Relaxed structures from a DFT study of the reaction O-H* + Hf(NEt2)4 → O-Hf(NEt2)3* + HNEt2 (first ligand exchange) on hydroxylated α-Al2O3(0001), with 15.3 bridging OH per nm²

They can include metastable forms and reference structures, such as a clean host or a free molecule. Learned potentials proposed many of the starting structures, and made any amorphous part.

A slab (Al49C12H50HfN3O84), relaxed in r2SCAN+rVV10 with the first 35 atoms held:
199
Lattice="12.5758 0 0 -6.2879 10.891 0 0 0 27.5" pbc="T T F"
Al 0.001 0 6
Al 8.085 1.556 6
Al 3.594 3.112 6
Al -0.897 4.668 6
Al 7.187 6.224 6
Al 2.696 7.78 6
Al -1.796 9.335 6
O 11.002 0.59 6.137
O 1.299 1.069 6.137
O 3.871 1.453 6.137
O 6.511 2.146 6.137
O 9.383 2.625 6.137
O -0.621 3.009 6.137
O 2.019 3.702 6.137
O 4.892 4.181 6.137
O 7.464 4.565 6.137
O -2.472 5.258 6.137
O 0.401 5.737 6.137
O 2.972 6.121 6.137
O 5.612 6.814 6.137
O -4.091 7.293 6.137
O -1.519 7.677 6.137
O 1.121 8.369 6.137
O 3.994 8.848 6.137
O 6.565 9.233 6.137
O -3.37 9.925 6.137
O -0.498 10.404 6.137
O 2.074 10.789 6.137
Al 5.391 1.038 7.002
Al 0.899 2.594 7.002
Al 8.984 4.149 7.002
Al 4.492 5.705 7.002
Al 0.001 7.261 7.002
Al -4.491 8.817 7.002
Al 3.594 10.373 7.002
Al 2.695 0.517 7.281
Al 10.779 2.073 7.281
Al 6.291 3.63 7.279
Al 1.797 5.19 7.281
Al -2.694 6.744 7.279
Al 5.389 8.298 7.282
Al 0.9 9.854 7.281
O 4.271 0.072 8.281
O 6.786 0.561 8.276
O 9.598 0.931 8.277
O -0.215 1.623 8.283
O 2.296 2.12 8.288
O 5.104 2.491 8.284
O 7.872 3.173 8.279
O 10.388 3.665 8.281
O 0.615 4.044 8.284
O 3.377 4.732 8.279
O 5.891 5.222 8.276
O 8.704 5.598 8.274
O -1.114 6.29 8.279
O 1.399 6.784 8.28
O 4.208 7.154 8.279
O 6.973 7.842 8.277
O -3.093 8.341 8.274
O -0.286 8.715 8.276
O 2.477 9.4 8.281
O 4.992 9.891 8.275
O -4.778 10.269 8.279
Al 3.595 3.118 9.147
Al 7.193 6.218 9.145
Al -1.798 9.337 9.15
Al 6.284 10.887 9.149
Al 8.088 1.549 9.151
Al -0.899 4.669 9.15
Al 2.698 7.783 9.17
Al 5.383 1.042 9.612
Al 0.901 2.592 9.611
Al 8.989 4.142 9.61
Al 4.498 5.712 9.604
Al -0.005 7.271 9.606
Al -4.497 8.813 9.612
Al 3.587 10.359 9.615
O 8.357 0.121 10.462
O 11.182 0.468 10.461
O 1.105 0.96 10.472
O 3.85 1.687 10.473
O 6.696 2.035 10.464
O 9.205 2.515 10.47
O -0.599 3.223 10.493
O 2.197 3.619 10.493
O 4.701 4.079 10.472
O 7.473 4.782 10.451
O -2.277 5.129 10.463
O 0.21 5.627 10.459
O 2.974 6.337 10.45
O 5.807 6.695 10.456
O 8.31 7.182 10.459
O -1.524 7.905 10.454
O 1.299 8.253 10.468
O 3.796 8.733 10.469
O 6.554 9.441 10.461
O -3.192 9.816 10.463
O -0.693 10.309 10.459
Al 1.792 5.257 11.346
Al 2.681 0.515 11.389
Al 10.784 2.058 11.394
Al 6.304 3.626 11.38
Al -2.676 6.735 11.38
Al 5.371 8.268 11.405
Al 0.897 9.855 11.381
Al 8.066 1.571 11.727
Al 3.588 3.136 11.712
Al -0.895 4.666 11.726
Al 7.185 6.242 11.708
Al -1.825 9.369 11.72
Al 6.244 10.852 11.715
Al 2.632 7.77 11.781
O 4.214 7.3 12.534
O -0.278 8.902 12.543
O 4.038 0.007 12.619
O 6.932 0.45 12.608
O 9.608 1.098 12.569
O -0.447 1.475 12.633
O 2.357 2.08 12.587
O 5.11 2.643 12.558
O 7.665 3.094 12.626
O -2.003 3.543 12.621
O 6.054 5.101 12.563
H 3.988 5.287 12.611
O 8.726 5.759 12.56
O -1.286 6.206 12.577
H -0.52 6.807 12.562
O 6.772 7.748 12.622
O -2.935 8.22 12.608
H 7.521 8.365 12.643
O 2.259 9.324 12.632
O 5.117 9.747 12.597
H 3.029 9.919 12.638
O -4.769 10.444 12.553
H 4.787 0.626 12.661
H 0.404 1.927 12.665
H 8.41 3.718 12.654
O 0.685 4.323 12.699
O 3.235 4.662 12.686
O 1.591 6.606 12.666
H 1.066 3.432 12.78
H 7.303 0.16 13.445
H 6.408 4.837 13.415
H -0.1 9.15 13.45
H 9.779 1.321 13.483
H 2.567 1.944 13.518
H 5.3 2.819 13.48
H -1.645 3.286 13.475
H 8.883 6.015 13.469
H 4.26 7.346 13.495
H -2.558 7.953 13.45
H 5.412 9.469 13.467
H -4.541 10.545 13.476
H -0.714 7.474 14.326
Hf 1.844 5.504 14.407
H 0.728 1.015 14.672
H 4.866 4.911 14.697
H 5.569 6.503 14.749
H 3.728 9.106 14.842
H -0.243 3.327 15.087
H 0.952 9.099 15.222
N 1.811 3.544 15.272
C 4.893 5.824 15.295
N 3.526 6.34 15.35
C -0.486 7.478 15.385
H 3.873 3.44 15.487
H 3.102 1.871 15.55
N 0.431 6.383 15.642
H 5.232 8.546 15.616
H -0.715 9.635 15.556
C 0.512 1.397 15.669
C 0.566 2.926 15.71
C 4.165 8.739 15.775
C 0.035 8.866 15.775
H -0.493 1.056 15.928
C 2.984 2.928 15.866
H -1.445 7.307 15.897
C 3.422 7.49 16.251
H 1.205 0.944 16.381
H 2.37 7.741 16.359
H 6.482 4.971 16.475
H 4.089 9.536 16.519
C 5.545 5.51 16.64
H 0.307 3.226 16.74
H 0.267 8.937 16.84
H -1.346 4.848 17.018
C 0.48 6.022 17.06
H 1.208 5.215 17.172
H 5.788 6.415 17.199
H 4.9 4.889 17.262
H 3.78 7.225 17.256
C 3.032 2.952 17.396
C -0.853 5.577 17.664
H 0.869 6.857 17.665
H 2.21 2.384 17.834
H 3.967 2.519 17.76
H 2.961 3.978 17.763
H -1.539 6.411 17.82
H -0.682 5.111 18.637

A slab (Al49C12H50HfN3O84), relaxed in r2SCAN+rVV10 with the first 35 atoms held:
199
Lattice="12.5758 0 0 -6.2879 10.891 0 0 0 27.5" pbc="T T F"
Al 0.001 0 6
Al 8.085 1.556 6
Al 3.594 3.112 6
Al -0.897 4.668 6
Al 7.187 6.224 6
Al 2.696 7.78 6
Al -1.796 9.335 6
O 11.002 0.59 6.137
O 1.299 1.069 6.137
O 3.871 1.453 6.137
O 6.511 2.146 6.137
O 9.383 2.625 6.137
O -0.621 3.009 6.137
O 2.019 3.702 6.137
O 4.892 4.181 6.137
O 7.464 4.565 6.137
O -2.472 5.258 6.137
O 0.401 5.737 6.137
O 2.972 6.121 6.137
O 5.612 6.814 6.137
O -4.091 7.293 6.137
O -1.519 7.677 6.137
O 1.121 8.369 6.137
O 3.994 8.848 6.137
O 6.565 9.233 6.137
O -3.37 9.925 6.137
O -0.498 10.404 6.137
O 2.074 10.789 6.137
Al 5.391 1.038 7.002
Al 0.899 2.594 7.002
Al 8.984 4.149 7.002
Al 4.492 5.705 7.002
Al 0.001 7.261 7.002
Al -4.491 8.817 7.002
Al 3.594 10.373 7.002
Al 2.695 0.517 7.28
Al 10.779 2.073 7.281
Al 6.291 3.63 7.28
Al 1.796 5.191 7.281
Al -2.694 6.744 7.279
Al 5.39 8.298 7.281
Al 0.899 9.854 7.281
O 4.27 0.072 8.281
O 6.786 0.561 8.276
O 9.598 0.932 8.277
O -0.216 1.624 8.283
O 2.296 2.12 8.286
O 5.104 2.49 8.284
O 7.872 3.174 8.279
O 10.389 3.666 8.283
O 0.615 4.044 8.285
O 3.377 4.732 8.278
O 5.893 5.222 8.276
O 8.706 5.597 8.276
O -1.114 6.289 8.28
O 1.398 6.783 8.28
O 4.209 7.154 8.278
O 6.973 7.841 8.277
O -3.094 8.341 8.273
O -0.286 8.715 8.275
O 2.477 9.4 8.28
O 4.991 9.892 8.274
O -4.778 10.269 8.278
Al 3.594 3.119 9.144
Al 7.195 6.217 9.147
Al -1.799 9.337 9.148
Al 6.284 10.888 9.147
Al 8.087 1.549 9.151
Al -0.899 4.67 9.154
Al 2.698 7.783 9.169
Al 5.382 1.042 9.612
Al 0.901 2.593 9.61
Al 8.99 4.142 9.613
Al 4.5 5.712 9.602
Al -0.007 7.272 9.609
Al -4.497 8.811 9.612
Al 3.587 10.359 9.615
O 2.977 6.338 10.446
O 8.357 0.12 10.461
O 11.182 0.467 10.461
O 1.104 0.962 10.471
O 3.848 1.687 10.474
O 6.695 2.034 10.465
O 9.206 2.514 10.472
O -0.596 3.223 10.499
O 2.197 3.622 10.489
O 4.703 4.078 10.47
O 7.474 4.781 10.454
O -2.274 5.13 10.47
O 0.21 5.628 10.464
O 5.808 6.693 10.456
O 8.31 7.18 10.462
O -1.528 7.904 10.45
O 1.301 8.252 10.466
O 3.795 8.733 10.468
O 6.553 9.439 10.457
O -3.196 9.816 10.462
O -0.695 10.309 10.456
Al 1.797 5.262 11.346
Al 2.676 0.514 11.391
Al 10.787 2.058 11.396
Al 6.304 3.625 11.381
Al -2.674 6.736 11.387
Al 5.37 8.265 11.399
Al 0.895 9.854 11.379
Al 8.066 1.57 11.727
Al 3.591 3.136 11.705
Al -0.889 4.674 11.735
Al 7.186 6.24 11.712
Al -1.831 9.37 11.717
Al 6.241 10.844 11.709
Al 2.631 7.765 11.782
O 4.217 7.297 12.53
O -0.283 8.898 12.523
O -4.775 10.44 12.549
O 4.034 0.01 12.616
O 6.933 0.448 12.605
O 9.607 1.098 12.569
O -0.449 1.457 12.64
O 2.351 2.093 12.59
O 5.108 2.643 12.562
O 7.664 3.093 12.626
O -1.997 3.541 12.623
O 6.05 5.101 12.568
H 3.99 5.286 12.614
O 8.724 5.758 12.566
O -1.291 6.205 12.6
H -0.531 6.813 12.642
O 6.769 7.748 12.623
O -2.937 8.22 12.606
H 7.519 8.365 12.649
O 2.257 9.32 12.635
O 5.114 9.741 12.595
H 3.027 9.913 12.64
H 4.784 0.628 12.657
H 0.408 1.895 12.687
H 1.085 3.407 12.692
H 8.406 3.721 12.655
O 0.698 4.301 12.699
O 3.237 4.66 12.679
O 1.599 6.597 12.667
H 7.309 0.148 13.436
H 6.398 4.838 13.423
H -2.556 7.95 13.446
H -0.116 9.084 13.445
H 9.775 1.318 13.485
H 2.575 1.995 13.524
H 5.288 2.845 13.479
H -1.66 3.284 13.484
H 8.884 6.008 13.477
H 4.275 7.35 13.488
H 5.426 9.451 13.455
H -4.6 10.6 13.476
Hf 1.842 5.465 14.41
H 0.032 2.763 14.568
H 5.545 6.421 14.727
H 4.827 4.831 14.814
H -0.894 7.876 14.765
H 0.836 8.222 14.778
H 3.733 9.087 14.796
H -2.02 5.134 14.922
H 1.878 0.865 14.98
H 0.156 0.53 15.259
C 4.867 5.796 15.331
C 0.659 2.626 15.45
N 1.782 3.546 15.357
N 3.504 6.325 15.357
C 0.027 7.766 15.364
N 0.352 6.361 15.536
C 1.005 1.136 15.584
H 5.219 8.515 15.597
C 4.154 8.729 15.74
H -2.47 6.583 15.825
C -2.007 5.594 15.912
H 3.681 3.822 16.174
C 3.389 7.496 16.225
H 0.003 2.856 16.308
H 2.335 7.751 16.306
C 2.758 3.301 16.422
C -0.57 5.685 16.434
H -0.249 9.637 16.403
H 3.028 2.236 16.461
H 4.08 9.539 16.471
H 1.245 0.861 16.612
H -0.194 4.68 16.609
H -2.625 5.004 16.594
H 6.45 5.019 16.573
C -0.169 8.575 16.648
C 5.53 5.597 16.696
H 5.804 6.548 17.155
H 3.713 7.252 17.246
H -1.084 8.293 17.17
H 0.664 8.445 17.341
H 4.88 5.064 17.392
H -0.58 6.171 17.421
C 2.306 3.749 17.811
H 2.115 4.825 17.813
H 1.389 3.241 18.12
H 3.072 3.53 18.56

A slab (Al49C12H50HfN3O84), relaxed in r2SCAN+rVV10 with the first 35 atoms held:
199
Lattice="12.5758 0 0 -6.2879 10.891 0 0 0 27.5" pbc="T T F"
Al 0.001 0 6
Al 8.085 1.556 6
Al 3.594 3.112 6
Al -0.897 4.668 6
Al 7.187 6.224 6
Al 2.696 7.78 6
Al -1.796 9.335 6
O 11.002 0.59 6.137
O 1.299 1.069 6.137
O 3.871 1.453 6.137
O 6.511 2.146 6.137
O 9.383 2.625 6.137
O -0.621 3.009 6.137
O 2.019 3.702 6.137
O 4.892 4.181 6.137
O 7.464 4.565 6.137
O -2.472 5.258 6.137
O 0.401 5.737 6.137
O 2.972 6.121 6.137
O 5.612 6.814 6.137
O -4.091 7.293 6.137
O -1.519 7.677 6.137
O 1.121 8.369 6.137
O 3.994 8.848 6.137
O 6.565 9.233 6.137
O -3.37 9.925 6.137
O -0.498 10.404 6.137
O 2.074 10.789 6.137
Al 5.391 1.038 7.002
Al 0.899 2.594 7.002
Al 8.984 4.149 7.002
Al 4.492 5.705 7.002
Al 0.001 7.261 7.002
Al -4.491 8.817 7.002
Al 3.594 10.373 7.002
Al 2.695 0.517 7.281
Al 10.779 2.073 7.281
Al 6.291 3.631 7.28
Al 1.797 5.19 7.28
Al -2.695 6.744 7.28
Al 5.39 8.298 7.282
Al 0.899 9.854 7.282
O 4.272 0.071 8.283
O 6.786 0.56 8.278
O 9.597 0.932 8.277
O -0.215 1.623 8.282
O 2.296 2.12 8.285
O 5.105 2.49 8.283
O 7.872 3.174 8.28
O 10.388 3.666 8.281
O 0.615 4.043 8.283
O 3.378 4.732 8.277
O 5.892 5.223 8.276
O 8.704 5.597 8.276
O -1.115 6.29 8.28
O 1.399 6.785 8.279
O 4.209 7.154 8.277
O 6.973 7.842 8.277
O -3.093 8.34 8.275
O -0.286 8.715 8.277
O 2.476 9.4 8.28
O 4.991 9.892 8.274
O -4.777 10.269 8.278
Al 3.596 3.118 9.144
Al -0.899 4.669 9.15
Al 7.193 6.219 9.149
Al 6.284 10.887 9.148
Al 8.087 1.55 9.152
Al 2.699 7.784 9.168
Al -1.799 9.336 9.153
Al 5.384 1.041 9.614
Al 0.902 2.592 9.608
Al 8.987 4.144 9.613
Al 4.5 5.712 9.602
Al -0.006 7.271 9.606
Al -4.497 8.812 9.613
Al 3.587 10.36 9.615
O 2.972 6.338 10.443
O 8.358 0.122 10.462
O 11.182 0.469 10.461
O 1.104 0.96 10.468
O 3.85 1.686 10.47
O 6.696 2.035 10.465
O 9.206 2.517 10.472
O -0.597 3.223 10.493
O 2.199 3.622 10.484
O 4.704 4.08 10.47
O 7.47 4.783 10.457
O -2.276 5.129 10.466
O 0.213 5.625 10.456
O 5.806 6.694 10.458
O 8.31 7.181 10.459
O -1.522 7.906 10.457
O 1.296 8.251 10.471
O 3.794 8.734 10.465
O 6.554 9.442 10.459
O -3.192 9.815 10.466
O -0.691 10.307 10.467
Al 1.796 5.256 11.338
Al 2.679 0.515 11.391
Al 10.784 2.06 11.393
Al 6.303 3.627 11.387
Al -2.677 6.735 11.383
Al 5.368 8.269 11.406
Al 0.898 9.854 11.386
Al 8.067 1.573 11.727
Al 3.591 3.134 11.704
Al -0.888 4.67 11.726
Al 7.182 6.242 11.715
Al -1.825 9.368 11.727
Al 6.245 10.852 11.711
Al 2.63 7.765 11.778
O 4.211 7.306 12.526
O 4.035 0.008 12.623
O 6.937 0.449 12.61
O 9.608 1.102 12.57
O -0.444 1.476 12.633
H 0.407 1.928 12.644
O 2.348 2.086 12.568
O 5.111 2.641 12.552
O 7.665 3.096 12.628
O -1.99 3.546 12.631
O 6.047 5.105 12.583
H 4.004 5.285 12.599
O 8.723 5.761 12.563
O -1.277 6.21 12.573
H -0.524 6.826 12.583
O 6.772 7.753 12.621
O -2.936 8.219 12.605
H 7.522 8.369 12.643
O -0.281 8.895 12.565
O 2.257 9.323 12.625
O 5.119 9.75 12.593
H 3.027 9.916 12.624
O -4.772 10.445 12.556
H 4.78 0.631 12.666
H 1.082 3.416 12.736
H 8.408 3.722 12.66
O 0.694 4.308 12.695
O 3.248 4.664 12.675
O 1.595 6.594 12.667
H 7.327 0.161 13.44
H 6.407 4.841 13.433
H 9.776 1.331 13.484
H 2.523 1.999 13.513
H 5.274 2.823 13.478
H -1.61 3.275 13.471
H 8.875 6.024 13.472
H 4.209 7.32 13.492
H -2.569 7.946 13.45
H -0.105 9.149 13.47
H 5.427 9.461 13.455
H -4.566 10.594 13.479
Hf 1.862 5.472 14.395
H 0.644 1.06 14.616
H -0.665 7.51 14.592
H 3.719 9.313 14.643
H -2.165 5.54 14.776
H 4.974 5.207 14.905
H 5.528 6.853 14.891
H 3.56 1.923 15.139
N 2.1 3.497 15.214
H 4.17 3.561 15.159
N 3.445 6.554 15.267
C 4.846 6.162 15.417
H -2.935 7.041 15.358
H 0.055 3.265 15.511
C -0.766 6.984 15.545
C 0.904 1.296 15.647
C 3.386 2.926 15.583
C -2.142 6.305 15.553
N 0.365 6.088 15.698
C 3.938 9.004 15.665
H 5.015 8.837 15.768
H 1.838 0.792 15.91
C 0.987 2.81 15.865
H 2.068 7.995 15.873
C 3.126 7.766 16.033
H 0.118 0.873 16.279
H -0.739 7.754 16.335
H 3.677 9.832 16.33
H -2.372 5.84 16.509
H 6.333 5.569 16.866
C 5.34 6.025 16.855
H 1 2.985 16.953
C 3.637 2.79 17.086
H 1.606 5.228 17.13
C 0.715 5.864 17.103
H 3.239 7.58 17.11
H 4.684 2.546 17.28
H 4.669 5.401 17.446
H 5.422 6.995 17.35
H 3.026 2.001 17.529
H 3.399 3.722 17.601
H -0.792 4.351 17.561
H 1.012 6.821 17.561
C -0.354 5.244 18.006
H -1.156 5.95 18.224
H 0.099 4.964 18.961

A slab (Al49C12H50HfN3O84), relaxed in r2SCAN+rVV10 with the first 35 atoms held:
199
Lattice="12.5758 0 0 -6.2879 10.891 0 0 0 27.5" pbc="T T F"
Al 0.001 0 6
Al 8.085 1.556 6
Al 3.594 3.112 6
Al -0.897 4.668 6
Al 7.187 6.224 6
Al 2.696 7.78 6
Al -1.796 9.335 6
O 11.002 0.59 6.137
O 1.299 1.069 6.137
O 3.871 1.453 6.137
O 6.511 2.146 6.137
O 9.383 2.625 6.137
O -0.621 3.009 6.137
O 2.019 3.702 6.137
O 4.892 4.181 6.137
O 7.464 4.565 6.137
O -2.472 5.258 6.137
O 0.401 5.737 6.137
O 2.972 6.121 6.137
O 5.612 6.814 6.137
O -4.091 7.293 6.137
O -1.519 7.677 6.137
O 1.121 8.369 6.137
O 3.994 8.848 6.137
O 6.565 9.233 6.137
O -3.37 9.925 6.137
O -0.498 10.404 6.137
O 2.074 10.788 6.137
Al 5.39 1.038 7.002
Al 0.899 2.594 7.002
Al 8.984 4.149 7.002
Al 4.492 5.705 7.002
Al 0.001 7.261 7.002
Al -4.49 8.817 7.002
Al 3.594 10.373 7.002
Al 2.695 0.517 7.28
Al 10.779 2.073 7.281
Al 6.291 3.631 7.279
Al 1.797 5.191 7.281
Al -2.694 6.743 7.281
Al 5.389 8.298 7.282
Al 0.9 9.854 7.281
O 4.272 0.07 8.28
O 6.787 0.561 8.277
O 9.597 0.933 8.276
O -0.215 1.625 8.281
O 2.296 2.121 8.285
O 5.106 2.491 8.282
O 7.872 3.175 8.281
O 10.388 3.667 8.283
O 0.615 4.045 8.286
O 3.377 4.73 8.278
O 5.892 5.221 8.277
O 8.703 5.597 8.279
O -1.114 6.289 8.282
O 1.398 6.784 8.28
O 4.209 7.153 8.277
O 6.973 7.842 8.277
O -3.093 8.339 8.275
O -0.286 8.715 8.276
O 2.477 9.401 8.28
O 4.991 9.892 8.274
O -4.777 10.269 8.276
Al 3.597 3.117 9.141
Al -1.798 9.335 9.149
Al 6.284 10.888 9.145
Al 8.09 1.551 9.152
Al -0.899 4.67 9.154
Al 7.19 6.219 9.15
Al 2.698 7.782 9.169
Al 5.388 1.04 9.61
Al 0.9 2.593 9.609
Al 8.986 4.145 9.615
Al 4.498 5.713 9.606
Al -0.003 7.272 9.609
Al -4.5 8.809 9.611
Al 3.588 10.36 9.616
O 2.969 6.331 10.441
O 8.36 0.125 10.462
O 11.182 0.476 10.455
O 1.105 0.957 10.459
O 3.853 1.682 10.462
O 6.697 2.036 10.464
O 9.206 2.521 10.474
O -0.596 3.228 10.496
O 2.195 3.615 10.493
O 4.699 4.078 10.475
O 7.467 4.782 10.466
O -2.277 5.131 10.471
O 0.212 5.631 10.469
O 5.811 6.693 10.454
O 8.309 7.18 10.462
O -1.524 7.904 10.457
O 1.301 8.253 10.47
O 3.796 8.731 10.463
O 6.554 9.442 10.458
O -3.193 9.811 10.461
O -0.691 10.307 10.46
Al 1.8 5.255 11.348
Al 2.677 0.507 11.371
Al 10.789 2.063 11.396
Al 6.298 3.626 11.386
Al -2.683 6.736 11.384
Al 5.372 8.27 11.413
Al 0.901 9.855 11.382
Al 8.068 1.576 11.727
Al 3.582 3.118 11.701
Al -0.892 4.676 11.734
Al 7.175 6.24 11.718
Al -1.823 9.366 11.721
Al 6.243 10.852 11.707
Al 2.652 7.777 11.778
O 4.224 7.336 12.52
O -0.277 8.899 12.546
O 4.038 0.009 12.614
O 6.932 0.454 12.606
H 4.793 0.621 12.647
O 9.61 1.114 12.577
O -0.424 1.482 12.623
H 0.44 1.914 12.627
O 2.356 2.055 12.566
O 5.11 2.636 12.55
O 7.655 3.099 12.629
O -1.988 3.547 12.634
O 6.021 5.115 12.593
H 4.032 5.194 12.645
O 8.717 5.757 12.568
O -1.291 6.213 12.591
H -0.54 6.832 12.574
O 6.778 7.755 12.618
O -2.936 8.222 12.608
H 7.527 8.373 12.641
O 2.258 9.332 12.625
O 5.098 9.769 12.567
H 3.035 9.916 12.639
O -4.774 10.44 12.552
H 8.394 3.73 12.663
O 0.687 4.344 12.712
O 3.235 4.628 12.696
O 1.622 6.611 12.673
H 1.036 3.448 12.831
H 7.304 0.161 13.441
H 4.284 7.034 13.449
H 9.761 1.367 13.487
H 2.646 1.806 13.451
H 5.318 2.812 13.467
H -1.615 3.29 13.482
H 6.346 4.864 13.461
H 8.874 6.017 13.476
H -2.564 7.958 13.453
H -0.1 9.146 13.454
H 5.311 9.501 13.463
H -4.589 10.59 13.479
Hf 1.892 5.548 14.409
H -0.668 7.486 14.394
H 5.64 8.24 14.715
H 3.022 8.381 14.846
H -0.109 1.714 14.852
H 3.719 2.902 14.889
H 2.508 1.646 15.13
N 3.681 6.43 15.127
H 0.927 9.247 15.251
N 1.856 3.651 15.4
H 4.674 4.626 15.405
H 5.735 6.021 15.435
C -0.405 7.545 15.446
C 2.866 2.625 15.518
H -0.78 9.688 15.532
C 3.66 7.84 15.551
C 5.034 8.519 15.582
H 4.91 9.605 15.607
N 0.61 6.542 15.697
C 4.744 5.661 15.76
C 0.013 8.978 15.791
C 0.066 1.911 15.912
H -0.125 4.044 15.888
H -1.331 7.31 15.994
C 0.641 3.308 16.149
H 0.713 1.122 16.301
H -0.889 1.822 16.438
H 3.197 7.958 16.541
H 5.614 8.245 16.464
H 4.144 1.56 16.902
C 3.373 2.335 16.931
H 0.22 9.097 16.856
C 0.893 6.37 17.125
H 0.799 3.424 17.235
H 1.591 5.535 17.227
C 4.713 5.66 17.288
H 3.796 3.228 17.388
H 1.419 7.248 17.531
H 2.568 1.976 17.575
H -0.944 5.301 17.603
H 5.483 4.996 17.69
H 3.742 5.325 17.654
H 4.891 6.656 17.694
C -0.325 6.104 18.008
H -0.953 6.99 18.12
H 0.003 5.809 19.007

A slab (Al49C12H50HfN3O84), relaxed in r2SCAN+rVV10 with the first 35 atoms held:
199
Lattice="12.5758 0 0 -6.2879 10.891 0 0 0 27.5" pbc="T T F"
Al 0.001 0 6
Al 8.085 1.556 6
Al 3.594 3.112 6
Al -0.897 4.668 6
Al 7.187 6.224 6
Al 2.696 7.78 6
Al -1.796 9.335 6
O 11.002 0.59 6.137
O 1.299 1.069 6.137
O 3.871 1.453 6.137
O 6.511 2.146 6.137
O 9.383 2.625 6.137
O -0.621 3.009 6.137
O 2.019 3.702 6.137
O 4.892 4.181 6.137
O 7.464 4.565 6.137
O -2.472 5.258 6.137
O 0.401 5.737 6.137
O 2.972 6.121 6.137
O 5.612 6.814 6.137
O -4.091 7.293 6.137
O -1.519 7.677 6.137
O 1.121 8.369 6.137
O 3.994 8.848 6.137
O 6.565 9.233 6.137
O -3.37 9.925 6.137
O -0.498 10.404 6.137
O 2.074 10.789 6.137
Al 5.391 1.038 7.002
Al 0.899 2.594 7.002
Al 8.984 4.149 7.002
Al 4.492 5.705 7.002
Al 0.001 7.261 7.002
Al -4.491 8.817 7.002
Al 3.594 10.373 7.002
Al 2.695 0.52 7.28
Al 10.781 2.075 7.283
Al 6.289 3.631 7.281
Al 1.797 5.186 7.282
Al -2.695 6.741 7.28
Al 5.392 8.299 7.28
Al 0.899 9.855 7.279
O 4.277 0.065 8.276
O 6.792 0.557 8.281
O 9.595 0.93 8.286
O -0.217 1.624 8.281
O 2.297 2.117 8.278
O 5.108 2.486 8.277
O 7.87 3.174 8.282
O 10.383 3.669 8.281
O 0.615 4.048 8.282
O 3.377 4.734 8.28
O 5.892 5.225 8.274
O 8.701 5.598 8.277
O -1.112 6.288 8.282
O 1.399 6.786 8.28
O 4.207 7.155 8.279
O 6.97 7.844 8.277
O -3.092 8.337 8.274
O -0.281 8.711 8.279
O 2.475 9.402 8.278
O 4.991 9.895 8.278
O -4.776 10.269 8.275
Al 3.594 3.111 9.15
Al 7.188 6.219 9.149
Al 2.697 7.783 9.137
Al -1.797 9.333 9.142
Al 0.003 0.003 9.15
Al 8.084 1.554 9.156
Al -0.895 4.668 9.154
Al 5.388 1.037 9.608
Al 0.901 2.603 9.619
Al 8.983 4.144 9.613
Al 4.489 5.698 9.611
Al 0 7.261 9.615
Al -4.496 8.816 9.607
Al 3.593 10.374 9.615
O 8.366 0.098 10.493
O 11.185 0.482 10.47
O 1.11 0.966 10.465
O 3.868 1.676 10.458
O 6.702 2.023 10.468
O 9.2 2.512 10.473
O -0.617 3.237 10.474
O 2.2 3.597 10.479
O 4.718 4.067 10.452
O 7.466 4.782 10.463
O -2.287 5.143 10.466
O 0.22 5.646 10.483
O 2.958 6.336 10.462
O 5.798 6.695 10.458
O 8.297 7.182 10.455
O -1.523 7.9 10.458
O 1.307 8.263 10.485
O 3.795 8.742 10.457
O 6.564 9.456 10.454
O -3.19 9.817 10.455
O -0.686 10.295 10.457
Al 2.689 0.522 11.383
Al 10.786 2.073 11.398
Al 6.297 3.621 11.387
Al -2.703 6.74 11.378
Al 5.396 8.291 11.379
Al 0.881 9.841 11.394
Al 1.798 5.203 11.455
Al 12.55 0.013 11.722
Al 8.073 1.561 11.732
Al 3.58 3.131 11.709
Al -0.918 4.692 11.722
Al 7.162 6.242 11.722
Al 2.703 7.747 11.681
Al -1.825 9.354 11.703
O 4.251 7.327 12.535
O 6.939 0.42 12.589
H 4.816 0.621 12.615
O 9.607 1.095 12.596
O -0.418 1.536 12.636
O 2.443 2.011 12.603
O 5.117 2.643 12.566
O 7.664 3.082 12.635
O -2.035 3.557 12.621
O 0.613 4.268 12.608
O 3.216 4.658 12.588
O 6.046 5.101 12.604
H 3.947 5.298 12.63
O 8.706 5.764 12.564
O -1.33 6.223 12.618
H -0.592 6.854 12.593
O 6.779 7.771 12.615
O -2.968 8.233 12.571
H 7.539 8.378 12.627
O -0.292 8.893 12.585
O 5.121 9.769 12.574
O -4.771 10.44 12.568
O -2.217 10.886 12.602
H 0.343 2.14 12.673
H 8.415 3.699 12.661
O 1.633 6.702 12.744
O 2.272 9.225 12.749
H 3.035 9.834 12.796
H 2.813 1.736 13.445
H -1.617 3.282 13.441
H 6.427 4.835 13.444
H 4.293 7.683 13.444
H -2.641 7.988 13.438
H 5.462 9.443 13.41
H 7.172 0.192 13.491
H 9.751 1.42 13.486
H 5.27 2.928 13.467
H 0.718 4.655 13.48
H 8.876 6.013 13.472
H -0.2 9.203 13.505
H -4.623 10.682 13.482
H 2.447 4.555 14.5
Hf 1.761 7.581 14.529
H -2.235 9.92 14.642
H -1.323 7.502 14.735
H 5.473 10.66 14.814
N 3.689 8.138 15.207
H 1.045 3.891 15.323
H 4.284 6.154 15.301
H 3.215 10.161 15.289
H 7.649 0.482 15.385
H 5.619 7.271 15.36
N 0.224 8.74 15.373
C 1.917 4.555 15.453
C -1.144 8.238 15.528
C -2.244 9.302 15.542
H 5.899 0.512 15.634
H -3.224 8.82 15.62
N 1.484 5.924 15.739
C 4.593 7.112 15.732
C 5.32 10.06 15.712
H 6.089 9.286 15.754
C 3.902 9.466 15.786
C 6.85 0.239 16.093
H 3.168 2.939 16.128
H -1.091 5.336 16.365
H -2.14 9.955 16.411
C 2.82 3.906 16.503
H -1.224 7.674 16.47
C 0.594 9.649 16.462
H 5.486 10.723 16.564
H 3.695 4.522 16.715
H 1.598 9.41 16.835
H 3.609 9.468 16.848
H 7.007 0.867 16.974
C 0.847 6.028 17.048
H -0.166 4.102 17.225
C -0.407 5.166 17.2
H 0.59 7.074 17.23
C 4.619 7.003 17.252
H -0.072 9.475 17.318
H 2.305 3.72 17.448
H 5.239 6.162 17.569
H 3.61 6.853 17.642
H 5.033 7.903 17.712
H 1.554 5.757 17.846
H -0.926 5.408 18.13
